Relaxed structures from a DFT study of gaseous Ir(EtCp)(cod); name: (1,5-cyclooctadiene)(ethylcyclopentadienyl)iridium

They can include metastable forms and fragments. An ion may have rearranged or come apart. Learned potentials proposed many of the starting structures.

The neutral form of Ir(EtCp)(cod) (15 C, 21 H and 1 Ir atoms, singlet), relaxed in ωB97X-D3(BJ):
37
pbc="F F F"
Ir 0.126 -0.487 0.519
C -1.503 -0.743 1.999
C -1.172 0.659 2.012
C -2.107 1.782 1.651
C -1.414 2.989 1.021
C 0.185 0.761 2.416
C 0.693 -0.566 2.653
C -0.372 -1.501 2.449
H -2.483 -1.147 1.743
H -2.651 2.095 2.56
H -2.871 1.387 0.962
H -0.857 2.685 0.12
H -2.146 3.761 0.738
H -0.698 3.451 1.718
H 0.758 1.683 2.505
H 1.699 -0.806 2.996
H -0.332 -2.577 2.607
C 1.574 1.038 -1.679
C 0.255 0.634 -2.353
C -0.714 0.022 -1.339
C -0.802 -1.401 -1.118
C 0.076 -2.421 -1.825
C 1.564 -2.065 -1.706
C 1.835 -1.249 -0.441
C 1.857 0.192 -0.447
H 2.422 0.999 -2.389
H 1.5 2.086 -1.344
H -0.212 1.515 -2.821
H 0.432 -0.077 -3.176
H -1.65 0.582 -1.211
H -1.797 -1.786 -0.861
H -0.23 -2.542 -2.882
H -0.101 -3.394 -1.338
H 2.169 -2.985 -1.683
H 1.91 -1.506 -2.59
H 2.507 -1.734 0.277
H 2.55 0.664 0.26

The cation of Ir(EtCp)(cod) (15 C, 21 H and 1 Ir atoms, charge +1, doublet), relaxed in ωB97X-D3(BJ):
37
pbc="F F F"
Ir -0.097 -0.326 0.361
C -1.494 0.058 2.005
C -0.18 0.434 2.459
C 0.268 1.809 2.864
C -0.13 2.904 1.872
C 0.639 -0.744 2.388
C -0.187 -1.853 1.995
C -1.5 -1.359 1.767
H -2.362 0.715 1.943
H 1.359 1.796 3.003
H -0.17 2.02 3.855
H -1.221 2.953 1.734
H 0.204 3.889 2.23
H 0.331 2.727 0.887
H 1.692 -0.798 2.662
H 0.137 -2.887 1.882
H -2.356 -1.952 1.444
C 1.619 0.881 -1.806
C 0.209 1.018 -2.409
C -0.887 0.653 -1.416
C -1.473 -0.622 -1.313
C -1.052 -1.845 -2.098
C 0.474 -2.013 -2.191
C 1.197 -1.528 -0.941
C 1.734 -0.234 -0.786
H 2.37 0.731 -2.602
H 1.894 1.821 -1.303
H 0.054 2.057 -2.73
H 0.102 0.405 -3.315
H -1.487 1.49 -1.038
H -2.487 -0.664 -0.899
H -1.505 -1.808 -3.105
H -1.486 -2.725 -1.599
H 0.711 -3.076 -2.342
H 0.878 -1.489 -3.068
H 1.634 -2.312 -0.314
H 2.564 -0.129 -0.077

The anion of Ir(EtCp)(cod) (15 C, 21 H and 1 Ir atoms, charge -1, doublet), relaxed in ωB97X-D3(BJ):
37
pbc="F F F"
Ir 0.23 -0.355 0.329
C -1.541 -0.55 2.57
C -1.274 0.813 2.465
C -2.293 1.915 2.352
C -2.519 2.379 0.906
C 0.149 0.978 2.278
C 0.772 -0.321 2.398
C -0.303 -1.283 2.44
H -2.539 -0.997 2.603
H -1.98 2.782 2.964
H -3.25 1.564 2.778
H -2.854 1.535 0.282
H -3.274 3.184 0.849
H -1.578 2.743 0.465
H 0.672 1.937 2.307
H 1.827 -0.518 2.606
H -0.183 -2.354 2.612
C 2.171 0.813 -1.692
C 0.849 0.71 -2.48
C -0.327 0.331 -1.573
C -0.74 -1.047 -1.394
C -0.018 -2.222 -2.044
C 1.504 -2.204 -1.78
C 1.853 -1.475 -0.481
C 2.181 -0.073 -0.453
H 3.038 0.604 -2.354
H 2.294 1.853 -1.343
H 0.641 1.677 -2.972
H 0.946 -0.02 -3.303
H -1.132 1.079 -1.557
H -1.819 -1.222 -1.267
H -0.221 -2.278 -3.136
H -0.441 -3.142 -1.605
H 1.879 -3.242 -1.733
H 2.036 -1.739 -2.628
H 2.339 -2.104 0.278
H 2.906 0.249 0.31
